Relaxed crystal structures

Ga2TiIr3O12 (Cmmm), relaxed in r2SCAN:
{"group": "Cmmm", "cell": {"a": 6.43, "b": 6.356, "c": 9.232}, "sites": [["Ti", "2a", 0, 0, 0], ["Ga", "4k", 0, 0, 0.3359], ["Ir", "2c", 0.5, 0, 0.5], ["Ir", "4l", 0, 0.5, 0.1672], ["O", "4g", 0.3088, 0, 0], ["O", "8o", 0.3091, 0, 0.3339], ["O", "4j", 0, 0.1958, 0.5], ["O", "8n", 0, 0.1937, 0.1646]]}

Ga4Ir5SiO20 (Cmmm), relaxed in r2SCAN:
{"group": "Cmmm", "cell": {"a": 6.526, "b": 6.321, "c": 14.843}, "sites": [["Si", "2a", 0, 0, 0], ["Ga", "4k", 0, 0, 0.194], ["Ga", "4k", 0, 0, 0.3976], ["Ir", "2c", 0.5, 0, 0.5], ["Ir", "4l", 0, 0.5, 0.0867], ["Ir", "4l", 0, 0.5, 0.2936], ["O", "4g", 0.2743, 0, 0], ["O", "8o", 0.3135, 0, 0.1898], ["O", "8o", 0.3112, 0, 0.3968], ["O", "8n", 0, 0.1841, 0.0883], ["O", "8n", 0, 0.1942, 0.2944], ["O", "4j", 0, 0.1949, 0.5]]}

Ga4TiIr5O20 (Cmmm), relaxed in r2SCAN:
{"group": "Cmmm", "cell": {"a": 6.419, "b": 6.339, "c": 15.395}, "sites": [["Ti", "2a", 0, 0, 0], ["Ga", "4k", 0, 0, 0.202], ["Ga", "4k", 0, 0, 0.4004], ["Ir", "2c", 0.5, 0, 0.5], ["Ir", "4l", 0, 0.5, 0.1005], ["Ir", "4l", 0, 0.5, 0.3002], ["O", "4g", 0.3092, 0, 0], ["O", "8o", 0.309, 0, 0.2004], ["O", "8o", 0.3095, 0, 0.4001], ["O", "8n", 0, 0.1932, 0.099], ["O", "8n", 0, 0.1958, 0.3004], ["O", "4j", 0, 0.1959, 0.5]]}

PdGa2Ir3O12 (Cmmm), relaxed in r2SCAN:
{"group": "Cmmm", "cell": {"a": 6.409, "b": 6.327, "c": 9.303}, "sites": [["Pd", "2a", 0, 0, 0], ["Ga", "4k", 0, 0, 0.3382], ["Ir", "2c", 0.5, 0, 0.5], ["Ir", "4l", 0, 0.5, 0.168], ["O", "4g", 0.3124, 0, 0], ["O", "8o", 0.3089, 0, 0.3345], ["O", "4j", 0, 0.1955, 0.5], ["O", "8n", 0, 0.1961, 0.1725]]}

Ti2RuO6 (Cmmm), relaxed in r2SCAN:
{"group": "Cmmm", "cell": {"a": 19.544, "b": 6.476, "c": 2.982}, "sites": [["Ru", "2a", 0, 0, 0], ["Ru", "2c", 0.5, 0, 0.5], ["Ti", "4g", 0.3337, 0, 0], ["Ti", "4h", 0.1676, 0, 0.5], ["O", "4j", 0, 0.1999, 0.5], ["O", "4g", 0.1005, 0, 0], ["O", "4g", 0.23, 0, 0], ["O", "4g", 0.4324, 0, 0], ["O", "8q", 0.1674, 0.3049, 0.5]]}

CrTi2O6 (Cmmm), relaxed in r2SCAN:
{"group": "Cmmm", "cell": {"a": 19.311, "b": 6.43, "c": 2.934}, "sites": [["Cr", "2a", 0, 0, 0], ["Cr", "2c", 0.5, 0, 0.5], ["Ti", "4g", 0.3338, 0, 0], ["Ti", "4h", 0.1651, 0, 0.5], ["O", "4j", 0, 0.1944, 0.5], ["O", "4g", 0.0997, 0, 0], ["O", "4g", 0.2316, 0, 0], ["O", "4g", 0.4372, 0, 0], ["O", "8q", 0.1651, 0.3045, 0.5]]}

CrTi2O6 (Pmma), relaxed in r2SCAN:
{"group": "Pmma", "cell": {"a": 6.42, "b": 2.941, "c": 19.239}, "sites": [["Cr", "2e", 0.25, 0, 0.0798], ["Cr", "2f", 0.25, 0.5, 0.9194], ["Ti", "2e", 0.25, 0, 0.7541], ["Ti", "2f", 0.25, 0.5, 0.2461], ["Ti", "2e", 0.25, 0, 0.4156], ["Ti", "2f", 0.25, 0.5, 0.5848], ["O", "4j", 0.4457, 0.5, 0.0801], ["O", "4j", 0.5543, 0.5, 0.2459], ["O", "4j", 0.4458, 0.5, 0.4152], ["O", "2e", 0.25, 0, 0.1795], ["O", "2e", 0.25, 0, 0.9827], ["O", "2e", 0.25, 0, 0.8562], ["O", "2e", 0.25, 0, 0.6506], ["O", "2e", 0.25, 0, 0.3121], ["O", "2e", 0.25, 0, 0.518]]}

CrTi2O6 (I41/amd), relaxed in r2SCAN:
{"group": "I4_1/amd", "origin": 1, "cell": {"a": 3.719, "c": 28.926}, "sites": [["Cr", "4a", 0, 0, 0], ["Ti", "8e", 0, 0, 0.3327], ["O", "8e", 0, 0, 0.0671], ["O", "8e", 0, 0, 0.2624], ["O", "8e", 0, 0, 0.4018]]}

CrTi2O6 (P42/mnm), relaxed in r2SCAN:
{"group": "P4_2/mnm", "cell": {"a": 4.533, "c": 8.824}, "sites": [["Cr", "2a", 0, 0, 0], ["Ti", "4e", 0, 0, 0.331], ["O", "4f", 0.2968, 0.2968, 0], ["O", "8j", 0.3044, 0.3044, 0.3361]]}
